Relaxed point defects in Zn3TeS3Mg (P3m1)

Each is one defect in a periodic cell, named by the atoms that it adds and removes. Nearby atoms may have rearranged, and its site needn't be the most stable one. Unless it was free, the lattice is the bulk crystal's, which may come from another functional.

Mg in place of one Te atom (Mg8S21Te6Zn21, charge +1, atomic moments summing to 0.5 μB), loosely relaxed in r2SCAN+rVV10:
56
Lattice="-7.953 -6.8875 0 -9.9412 3.4437 0 0 0 -12.9989" pbc="T T T"
Zn -6.641 -3.954 -12.997
Zn -13.727 -3.377 -12.953
Zn -12.033 0.112 -12.99
Zn -9.245 -4.003 -12.944
Zn -3.981 -0.08 -12.948
Zn -8.087 0.124 -12.908
Te -11.679 -4.608 -11.977
Te -10.036 -1.293 -11.954
Te -6.09 -1.255 -11.953
Te -14.154 -1.013 -11.984
Te -1.786 -0.992 -11.955
Te -7.948 2.501 -11.955
Mg -8.016 -3.074 -10.574
Zn -11.89 -4.589 -9.365
Zn -13.935 -1.183 -9.384
Zn -10.011 -0.906 -9.355
Zn -2.021 -1.13 -9.337
Zn -5.943 -0.971 -9.336
Zn -7.897 2.357 -9.34
S -13.855 -3.435 -8.608
S -9.866 -3.398 -8.616
S -6.05 -3.419 -8.635
S -12.017 0.026 -8.594
S -3.966 0.036 -8.58
S -7.967 0.051 -8.602
S -9.935 3.317 -8.48
Zn -7.958 -4.75 -8.128
Mg -13.891 -3.444 -6.134
Mg -10.001 -3.368 -6.098
Mg -5.898 -3.378 -6.115
Mg -11.953 -0.012 -6.116
Mg -7.959 -0.002 -6.122
Mg -4.003 0.02 -6.104
Mg -9.934 3.284 -5.989
S -7.952 -4.609 -5.577
S -11.912 -4.583 -5.313
S -13.932 -1.159 -5.331
S -2.055 -1.174 -5.328
S -9.949 -1.111 -5.298
S -5.985 -1.128 -5.304
S -7.879 2.269 -5.31
Zn -7.948 -4.616 -3.09
Zn -11.879 -4.598 -2.95
Zn -13.938 -1.159 -2.971
Zn -2.018 -1.157 -2.989
Zn -7.896 2.287 -2.965
Zn -9.927 -1.163 -2.932
Zn -6.004 -1.157 -2.942
S -9.93 3.432 -2.447
S -9.856 -3.486 -2.268
S -6.028 -3.481 -2.314
S -13.861 -3.447 -2.283
S -11.947 -0.007 -2.298
S -4.001 -0.023 -2.275
S -7.972 0.011 -2.25
Zn -7.863 -6.297 -0.096

Mg in place of one Te atom (Mg8S21Te6Zn21, charge -1, atomic moments summing to 0.5 μB), loosely relaxed in r2SCAN+rVV10:
56
Lattice="-7.953 -6.8875 0 -9.9412 3.4437 0 0 0 -12.9989" pbc="T T T"
Zn -12.09 0.027 -12.969
Zn -13.758 -3.369 -12.929
Zn -4.06 -0.099 -12.931
Zn -8.068 -0.004 -12.926
Zn -7.046 -4.04 -12.257
Te -11.701 -4.603 -11.98
Te -10.083 -1.275 -11.955
Te -14.276 -1.037 -11.962
Te -7.924 2.358 -11.966
Te -6.101 -1.323 -11.909
Te -1.856 -1.057 -11.95
Zn -7.592 -5.818 -10.495
Mg -7.895 -3.372 -9.661
Zn -11.898 -4.461 -9.354
Zn -13.974 -1.115 -9.353
Zn -2.008 -1.159 -9.309
Zn -10.052 -0.985 -9.327
Zn -5.773 -0.996 -9.314
Zn -7.854 2.164 -9.323
S -13.924 -3.426 -8.606
S -7.904 -0.081 -8.591
S -12.015 0.041 -8.593
S -3.873 0.154 -8.575
S -10.062 -3.22 -8.505
S -9.881 3.122 -8.534
S -5.761 -3.203 -8.431
Mg -7.93 -6.866 -6.114
Mg -13.907 -3.41 -6.139
Mg -9.952 -3.355 -6.064
Mg -11.936 0.055 -6.128
Mg -7.951 0.059 -6.124
Mg -3.968 0.06 -6.114
Mg -5.924 -3.353 -6.009
S -7.948 -4.546 -5.428
S -11.926 -4.543 -5.311
S -13.889 -1.128 -5.331
S -9.941 -1.054 -5.302
S -1.991 -1.097 -5.326
S -5.964 -1.043 -5.297
S -7.926 2.342 -5.296
Zn -7.889 -4.513 -3.077
Zn -11.908 -4.553 -2.955
Zn -13.989 -1.076 -2.981
Zn -1.984 -1.097 -2.971
Zn -5.972 -1.178 -2.948
Zn -9.945 -1.1 -2.947
Zn -7.928 2.334 -2.935
S -7.943 -6.83 -2.353
S -13.883 -3.399 -2.275
S -9.906 -3.412 -2.339
S -5.984 -3.419 -2.302
S -11.96 0.039 -2.293
S -7.961 0.033 -2.266
S -3.986 0.018 -2.274
Zn -7.96 -6.261 -0.049
Zn -9.35 -3.749 -0.014

Zn in place of one S atom (Mg7S20Te7Zn22, charge -2), loosely relaxed in r2SCAN+rVV10:
56
Lattice="-7.953 -6.8875 0 -9.9412 3.4437 0 0 0 -12.9989" pbc="T T T"
Zn -13.818 -3.463 -12.951
Zn -7.873 -0.033 -12.926
Te -1.646 -1.039 -12.127
Te -7.851 -4.652 -11.879
Te -11.813 -4.598 -11.886
Te -9.89 -1.177 -11.878
Te -5.823 -1.154 -11.872
Te -13.852 -1.128 -11.889
Te -7.772 2.235 -11.688
Zn -1.89 -1.092 -9.434
Zn -11.916 -4.554 -9.258
Zn -13.904 -1.139 -9.265
Zn -9.905 -1.14 -9.255
Zn -7.903 -4.573 -9.237
Zn -5.947 -1.113 -9.247
Zn -7.925 2.325 -9.102
S -11.903 0.021 -8.653
S -3.934 0.025 -8.636
S -7.937 -6.863 -8.459
S -13.875 -3.412 -8.454
S -9.921 -3.428 -8.54
S -5.92 -3.411 -8.532
S -7.936 0.002 -8.458
Mg -12.031 -0.083 -6.207
Mg -4.095 0.027 -6.187
Mg -9.978 -3.436 -6.079
Mg -6.031 -3.426 -6.074
Mg -14.058 -3.486 -5.975
Mg -8.058 0.081 -5.982
Mg -0.139 -0.002 -5.927
S -2.199 -1.247 -5.556
S -11.989 -4.59 -5.325
S -8.005 -4.538 -5.312
S -14.001 -1.173 -5.301
S -10.04 -1.132 -5.315
S -6.056 -1.11 -5.332
S -8.088 2.33 -5.076
Zn -2.076 -1.278 -3.191
Zn -11.925 -4.6 -2.96
Zn -5.98 -1.117 -2.976
Zn -14.011 -1.257 -2.935
Zn -10.068 -1.084 -2.949
Zn -8.013 -4.546 -2.79
Zn -0.343 0.045 -2.508
Zn -8.165 2.235 -2.44
S -13.919 -3.526 -2.252
S -5.945 -3.373 -2.308
S -10.039 -3.32 -2.298
S -12.095 -0.087 -2.321
S -4.048 0.001 -2.335
S -7.991 -0.141 -2.231
Zn -17.189 -3.362 -0.396
Zn -9.827 -3.472 -0.016
Zn -5.929 -3.431 -0.007
Zn -11.878 0.045 -0.022
Zn -3.812 -0.041 -0.031

Zn in place of one S atom (Mg7S20Te7Zn22, charge -4), loosely relaxed in r2SCAN+rVV10:
56
Lattice="-7.953 -6.8875 0 -9.9412 3.4437 0 0 0 -12.9989" pbc="T T T"
Te -13.901 -1.094 -11.953
Te -9.962 -1.076 -11.956
Te -11.927 -4.549 -11.942
Te -5.98 -1.06 -11.932
Te -8.046 2.398 -11.864
Te -1.924 -1.049 -11.846
Te -7.953 -4.468 -11.701
Zn -11.944 -4.564 -9.315
Zn -9.948 -1.181 -9.326
Zn -13.88 -1.128 -9.329
Zn -5.975 -1.141 -9.309
Zn -8.013 2.329 -9.253
Zn -1.956 -1.095 -9.226
Zn -7.936 -4.667 -9.06
S -13.887 -3.399 -8.615
S -9.983 -3.442 -8.558
S -5.887 -3.423 -8.572
S -7.976 -0.06 -8.611
S -11.909 -0.032 -8.609
S -4.041 0.054 -8.598
S -9.946 3.414 -8.438
Mg -13.88 -3.479 -6.176
Mg -11.968 -0.05 -6.16
Mg -7.978 -0.083 -6.165
Mg -4.036 0.009 -6.159
Mg -9.917 -3.461 -6.111
Mg -5.942 -3.48 -6.127
S -7.932 -4.555 -5.476
S -2.13 -1.224 -5.528
S -7.839 2.189 -5.54
S -5.983 -1.187 -5.36
S -11.901 -4.603 -5.332
S -13.925 -1.22 -5.334
S -9.982 -1.161 -5.337
Mg -9.945 3.368 -4.958
Zn -7.919 2.371 -3.062
Zn -11.79 -4.592 -2.952
Zn -13.933 -1.263 -2.952
Zn -6.003 -1.179 -2.991
Zn -2.027 -1.091 -3.042
Zn -9.993 -1.126 -2.947
Zn -7.833 -4.846 -2.837
S -12.035 -0.08 -2.353
S -7.95 -0.101 -2.352
Zn -9.949 3.193 -2.379
S -13.781 -3.527 -2.319
S -9.868 -3.392 -2.316
S -5.879 -3.421 -2.304
S -4.096 0.014 -2.329
Zn -7.974 -6.579 -0.191
Zn -11.939 0.147 -0.072
Zn -7.975 0.132 -0.07
Zn -13.98 -3.452 -0.023
Zn -9.897 -3.411 -0.025
Zn -6.009 -3.406 -0.009
Zn -3.921 -0.006 -0.031

Zn in place of one S atom (Mg7S20Te7Zn22, charge -3, atomic moments summing to 0.5 μB), loosely relaxed in r2SCAN+rVV10:
56
Lattice="-7.953 -6.8875 0 -9.9412 3.4437 0 0 0 -12.9989" pbc="T T T"
Zn -9.954 -3.345 -12.992
Zn -5.983 -3.338 -12.955
Te -8.117 2.49 -11.99
Te -11.955 -4.518 -11.918
Te -13.901 -1.056 -11.925
Te -9.959 -1.024 -11.935
Te -6.005 -0.994 -11.912
Te -1.915 -0.967 -11.914
Te -7.971 -4.384 -11.7
Zn -11.934 -4.58 -9.293
Zn -9.949 -1.178 -9.304
Zn -5.987 -1.151 -9.293
Zn -13.904 -1.127 -9.302
Zn -1.938 -1.083 -9.27
Zn -8.038 2.361 -9.342
Zn -7.954 -4.678 -9.09
S -13.905 -3.417 -8.647
S -11.922 -0.015 -8.616
S -7.98 -0.023 -8.643
S -4.021 0.022 -8.605
S -9.966 -3.449 -8.516
S -5.936 -3.441 -8.531
S -9.945 3.42 -8.397
Mg -13.834 -3.507 -6.212
Mg -11.963 -0.098 -6.171
Mg -7.963 -0.141 -6.201
Mg -4.042 -0.045 -6.163
Mg -5.978 -3.563 -6.071
Mg -9.864 -3.542 -6.055
S -7.771 2.126 -5.557
S -2.143 -1.282 -5.491
S -9.965 -1.21 -5.352
S -5.989 -1.248 -5.352
S -11.883 -4.654 -5.337
S -13.919 -1.262 -5.336
S -7.923 -4.64 -5.196
Mg -9.915 3.249 -5.189
Zn -7.85 2.383 -3.156
Zn -11.796 -4.618 -2.969
Zn -13.908 -1.261 -2.964
Zn -6.018 -1.171 -2.993
Zn -2.056 -1.152 -3.029
Zn -9.958 -1.139 -2.977
Zn -7.811 -4.793 -2.577
Zn -9.926 3.141 -2.491
S -7.954 -0.056 -2.365
S -13.764 -3.521 -2.322
S -9.883 -3.403 -2.284
S -5.846 -3.411 -2.254
S -12 -0.1 -2.34
S -4.098 -0.002 -2.329
Zn -8.06 -6.376 -0.324
Zn -11.94 0.179 -0.055
Zn -7.99 0.175 -0.078
Zn -13.979 -3.407 -0.022
Zn -3.958 0.037 -0.029

Zn in place of one Te atom (Mg7S21Te6Zn22, charge +2), loosely relaxed in r2SCAN+rVV10:
56
Lattice="-7.953 -6.8875 0 -9.9412 3.4437 0 0 0 -12.9989" pbc="T T T"
Zn -11.958 0.052 -12.975
Zn -8.015 0.077 -12.959
Zn -8.003 -4.685 -12.006
Te -11.821 -4.674 -11.859
Te -9.97 -1.2 -11.869
Te -6.077 -1.232 -11.866
Te -14 -1.101 -11.868
Te -1.956 -1.059 -11.86
Te -7.86 2.413 -11.862
Zn -11.923 -4.628 -9.19
Zn -13.891 -1.171 -9.215
Zn -9.932 -1.12 -9.223
Zn -5.997 -1.13 -9.211
Zn -2.019 -1.148 -9.199
Zn -7.914 2.318 -9.21
Zn -7.938 -4.586 -8.613
S -9.939 -3.441 -8.556
S -11.929 0 -8.564
S -7.967 0.024 -8.564
S -9.939 3.435 -8.566
S -13.883 -3.448 -8.549
S -5.949 -3.442 -8.543
S -3.999 -0.025 -8.546
Mg -13.912 -3.445 -6.086
Mg -9.976 -3.419 -6.065
Mg -5.929 -3.424 -6.058
Mg -11.932 -0.001 -6.097
Mg -7.957 0.006 -6.098
Mg -3.995 -0.009 -6.083
Mg -9.943 3.395 -6.073
S -7.955 -4.598 -5.403
S -11.934 -4.604 -5.319
S -13.907 -1.153 -5.316
S -2.005 -1.153 -5.323
S -9.941 -1.129 -5.314
S -5.986 -1.139 -5.301
S -7.94 2.295 -5.314
Zn -7.946 -4.588 -3.058
Zn -11.935 -4.609 -2.999
Zn -13.891 -1.151 -2.997
Zn -2.018 -1.159 -3.002
Zn -9.938 -1.102 -2.994
Zn -5.992 -1.123 -2.98
Zn -7.909 2.297 -2.995
S -7.947 -6.879 -2.35
S -5.99 -3.459 -2.339
S -13.882 -3.436 -2.29
S -9.918 -3.443 -2.343
S -11.936 0.01 -2.272
S -7.965 0.022 -2.265
S -3.991 -0.014 -2.293
Zn -6.012 -3.471 -0.072
Zn -9.984 -3.423 -0.085
Zn -9.884 3.288 -0.103
Zn -13.751 -3.393 0.001
Zn -4.053 -0.091 -0.009

Zn in place of one Te atom (Mg7S21Te6Zn22, charge -2), loosely relaxed in r2SCAN+rVV10:
56
Lattice="-7.953 -6.8875 0 -9.9412 3.4437 0 0 0 -12.9989" pbc="T T T"
Zn -7.958 -0.05 -12.867
Zn -12.157 0.108 -12.881
Zn -13.626 -3.396 -12.826
Zn -3.97 -0.005 -12.816
Te -14.274 -1.061 -11.98
Te -1.732 -0.989 -11.954
Te -11.481 -4.515 -11.945
Te -5.969 -1.335 -11.937
Te -10.1 -1.063 -11.867
Te -7.724 2.252 -11.878
Zn -8.253 -4.878 -11.517
Zn -11.872 -4.531 -9.319
Zn -7.999 -4.51 -9.264
Zn -13.991 -1.112 -9.346
Zn -5.958 -1.141 -9.334
Zn -1.938 -1.106 -9.323
Zn -7.969 2.295 -9.267
Zn -9.979 -1.128 -9.24
S -13.905 -3.428 -8.606
S -11.996 0.03 -8.596
S -7.949 -0.012 -8.559
S -3.961 0.035 -8.606
S -5.953 -3.396 -8.468
S -10.022 -3.346 -8.402
S -9.916 3.351 -8.441
Mg -13.908 -3.454 -6.166
Mg -11.968 0.006 -6.156
Mg -3.996 -0.009 -6.162
Mg -5.958 -3.448 -6.05
Mg -7.944 -0.012 -6.12
Mg -9.993 -3.41 -5.989
Mg -9.945 3.365 -6.032
S -7.977 -4.62 -5.389
S -11.97 -4.628 -5.296
S -13.908 -1.184 -5.303
S -2.049 -1.169 -5.291
S -9.965 -1.079 -5.296
S -5.967 -1.144 -5.279
S -7.902 2.27 -5.292
Zn -7.99 -4.636 -3.064
Zn -11.953 -4.619 -2.943
Zn -13.925 -1.192 -2.948
Zn -5.972 -1.177 -2.919
Zn -2.029 -1.176 -2.937
Zn -9.967 -1.131 -2.95
Zn -7.916 2.258 -2.941
S -6.005 -3.507 -2.368
S -9.961 -3.441 -2.392
S -9.931 3.383 -2.396
S -13.895 -3.469 -2.215
S -11.972 -0.017 -2.243
S -7.963 -0.034 -2.24
S -3.996 -0.022 -2.221
Zn -6.834 -3.914 -0.176
Zn -9.224 -3.226 -0.081
Zn -17.442 -3.065 -0.072

Zn in place of one Te atom (Mg7S21Te6Zn22, charge +1, atomic moments summing to 0.5 μB), loosely relaxed in r2SCAN+rVV10:
56
Lattice="-7.953 -6.8875 0 -9.9412 3.4437 0 0 0 -12.9989" pbc="T T T"
Zn -13.717 -3.365 -12.953
Zn -4.045 -0.099 -12.97
Zn -11.978 0.032 -12.965
Zn -8.051 0.105 -12.935
Te -11.749 -4.649 -11.897
Te -9.988 -1.257 -11.897
Te -6.096 -1.241 -11.887
Te -1.905 -1.056 -11.877
Te -14.088 -1.049 -11.896
Te -7.876 2.451 -11.877
Zn -7.998 -4.704 -11.547
Zn -11.906 -4.601 -9.228
Zn -13.92 -1.155 -9.239
Zn -9.941 -1.154 -9.24
Zn -5.977 -1.163 -9.228
Zn -1.982 -1.152 -9.207
Zn -7.94 2.296 -9.219
Zn -7.943 -4.617 -9.051
S -13.896 -3.454 -8.568
S -11.934 -0.01 -8.576
S -7.961 -0.002 -8.572
S -3.985 -0.019 -8.567
S -9.949 -3.44 -8.521
S -5.947 -3.447 -8.517
S -9.931 3.391 -8.506
Mg -13.908 -3.441 -6.105
Mg -9.958 -3.429 -6.067
Mg -5.951 -3.432 -6.066
Mg -11.937 -0.002 -6.111
Mg -7.958 0.004 -6.108
Mg -3.991 -0.003 -6.103
Mg -9.939 3.408 -6.054
S -7.955 -4.601 -5.382
S -11.934 -4.6 -5.316
S -13.913 -1.151 -5.312
S -2.009 -1.155 -5.315
S -9.945 -1.128 -5.314
S -5.98 -1.137 -5.306
S -7.93 2.293 -5.308
Zn -7.944 -4.577 -3.077
Zn -11.934 -4.596 -2.99
Zn -13.907 -1.144 -2.986
Zn -9.939 -1.105 -2.988
Zn -5.994 -1.121 -2.98
Zn -2.022 -1.147 -2.991
Zn -7.899 2.305 -2.984
S -7.943 -6.872 -2.367
S -9.91 -3.442 -2.351
S -13.878 -3.424 -2.266
S -5.996 -3.448 -2.332
S -11.941 0.015 -2.272
S -7.97 0.03 -2.259
S -3.996 -0.005 -2.279
Zn -7.892 -6.821 -0.104
Zn -9.677 -3.557 -0.079
Zn -6.292 -3.56 -0.055

Zn in place of one Te atom (Mg7S21Te6Zn22, charge -1, atomic moments summing to 0.6 μB), loosely relaxed in r2SCAN+rVV10:
56
Lattice="-7.953 -6.8875 0 -9.9412 3.4437 0 0 0 -12.9989" pbc="T T T"
Zn -13.64 -3.368 -12.873
Zn -3.999 -0.063 -12.871
Zn -8.004 0.028 -12.886
Zn -12.074 0.067 -12.911
Te -14.229 -1.04 -11.96
Te -11.557 -4.576 -11.935
Te -6.038 -1.326 -11.928
Te -10.05 -1.173 -11.894
Te -1.776 -1.013 -11.934
Te -7.784 2.346 -11.89
Zn -8.281 -4.845 -11.452
Zn -11.875 -4.542 -9.282
Zn -5.966 -1.172 -9.296
Zn -13.974 -1.127 -9.319
Zn -1.939 -1.121 -9.286
Zn -7.977 -4.582 -9.188
Zn -9.963 -1.153 -9.244
Zn -7.961 2.296 -9.249
S -13.903 -3.436 -8.598
S -11.972 0.01 -8.609
S -7.948 -0.014 -8.577
S -3.967 0.014 -8.61
S -5.949 -3.426 -8.477
S -10.008 -3.372 -8.411
S -9.915 3.338 -8.428
Mg -11.956 0.008 -6.157
Mg -3.993 -0.01 -6.154
Mg -13.904 -3.446 -6.149
Mg -5.945 -3.437 -6.054
Mg -7.94 -0.003 -6.128
Mg -9.985 -3.411 -5.998
Mg -9.936 3.372 -6.017
S -7.962 -4.61 -5.404
S -11.96 -4.625 -5.299
S -13.902 -1.171 -5.302
S -2.037 -1.164 -5.294
S -9.955 -1.081 -5.312
S -5.969 -1.137 -5.278
S -7.898 2.276 -5.287
Zn -7.95 -4.603 -3.096
Zn -11.946 -4.614 -2.959
Zn -13.918 -1.165 -2.958
Zn -2.025 -1.152 -2.953
Zn -9.957 -1.096 -2.978
Zn -5.98 -1.16 -2.93
Zn -7.899 2.28 -2.948
S -9.934 -3.427 -2.409
S -9.92 3.427 -2.382
S -6 -3.484 -2.342
S -11.957 0.008 -2.251
S -13.878 -3.447 -2.23
S -7.966 -0.005 -2.244
S -3.995 -0.013 -2.237
Zn -7.653 -6.538 -0.084
Zn -6.737 -3.8 -0.08
Zn -9.331 -3.393 -0.145

One interstitial Mg atom (Mg15S42Te14Zn42, charge +2), relaxed in r2SCAN+rVV10:
113
Lattice="0 -13.7749 0 -13.9177 3.4437 0 -5.9647 -3.4437 -12.9989" pbc="T T T"
Zn -19.86 -13.752 -12.988
Zn -15.911 -13.804 -12.967
Zn -11.97 -13.729 -12.959
Zn -7.932 -13.732 -12.962
Zn -17.899 -10.362 -12.972
Zn -13.956 -10.366 -12.973
Zn -9.958 -10.357 -12.982
Zn -5.966 -10.365 -12.974
Zn -15.964 -6.872 -12.964
Zn -17.836 -3.432 -12.966
Zn -13.915 -3.428 -12.99
Zn -12.111 -6.996 -12.852
Zn -7.769 -6.992 -12.853
Zn -9.936 -3.232 -12.853
Te -5.989 -14.925 -11.859
Te -15.926 -11.516 -11.861
Te -7.965 -11.44 -11.85
Te -17.912 -8.07 -11.862
Te -9.934 -8.032 -11.895
Te -15.86 -4.593 -11.855
Te -11.918 -4.596 -11.891
Te -7.949 -4.588 -11.9
Te -17.913 -1.153 -11.863
Te -13.912 -1.156 -11.859
Te -9.949 -14.782 -11.799
Te -11.949 -11.442 -11.849
Te -14.047 -8.095 -11.798
Te -5.835 -8.099 -11.798
Zn -5.967 -14.91 -9.227
Zn -15.908 -11.481 -9.231
Zn -11.94 -11.474 -9.212
Zn -7.949 -11.463 -9.215
Zn -17.895 -8.036 -9.23
Zn -13.933 -8.035 -9.159
Zn -9.94 -8.026 -9.2
Zn -5.949 -8.043 -9.159
Zn -15.897 -4.595 -9.218
Zn -11.923 -4.591 -9.19
Zn -7.958 -4.59 -9.211
Zn -17.888 -1.15 -9.231
Zn -13.915 -1.148 -9.228
Zn -9.946 -1.128 -9.16
S -9.946 -10.313 -8.554
S -11.928 -6.882 -8.55
S -7.953 -6.88 -8.55
S -5.975 -3.446 -8.564
S -11.942 -13.766 -8.521
S -7.951 -13.76 -8.535
S -3.979 -13.777 -8.544
S -13.925 -10.334 -8.529
S -5.96 -10.336 -8.518
S -15.921 -6.882 -8.522
S -3.962 -6.883 -8.533
S -13.903 -3.445 -8.545
S -9.937 -3.443 -8.548
S -15.907 -0.005 -8.546
Mg -7.97 -13.762 -6.092
Mg -3.98 -13.775 -6.104
Mg -13.909 -10.327 -6.087
Mg -9.943 -10.32 -6.099
Mg -5.964 -10.34 -6.072
Mg -15.915 -6.892 -6.075
Mg -11.931 -6.88 -6.088
Mg -7.954 -6.884 -6.088
Mg -3.973 -6.901 -6.091
Mg -13.916 -3.442 -6.09
Mg -9.938 -3.445 -6.087
Mg -5.973 -3.445 -6.117
Mg -15.909 -0.004 -6.106
Mg -11.944 0.003 -6.073
S -15.908 -11.482 -5.322
S -11.925 -11.476 -5.308
S -7.961 -11.472 -5.309
S -3.98 -11.499 -5.275
S -13.919 -8.031 -5.313
S -9.942 -8.027 -5.314
S -5.967 -8.036 -5.311
S -15.901 -4.593 -5.306
S -11.927 -4.585 -5.308
S -7.942 -4.584 -5.289
S -3.986 -4.593 -5.324
S -9.95 -1.15 -5.313
S -13.938 -1.145 -5.283
S -5.974 -1.15 -5.327
Zn -11.898 -11.474 -2.986
Zn -7.972 -11.456 -2.989
Zn -3.98 -11.391 -2.967
Zn -1.977 -8.051 -2.988
Zn -13.9 -8.016 -2.989
Zn -9.957 -8.033 -2.985
Zn -5.982 -8.049 -2.988
Zn -3.985 -4.707 -3.037
Zn -11.923 -4.596 -2.98
Zn -8.028 -4.634 -2.975
Zn -13.85 -1.194 -2.973
Zn -9.963 -1.153 -2.99
Zn -6.065 -1.092 -3.04
Zn -1.889 -1.093 -3.037
S -13.885 -10.314 -2.293
S -9.939 -10.32 -2.279
S -5.979 -10.333 -2.268
S -1.979 -10.335 -2.27
S -11.93 -6.88 -2.284
S -7.956 -6.894 -2.28
S -3.981 -6.924 -2.288
S -13.922 -3.453 -2.278
S -9.943 -3.434 -2.273
S -11.933 0.006 -2.274
S -7.985 0.017 -2.294
S -5.921 -3.415 -2.234
S -2.04 -3.419 -2.234
S -3.978 -0.056 -2.234
Mg -3.978 -2.296 -0.925
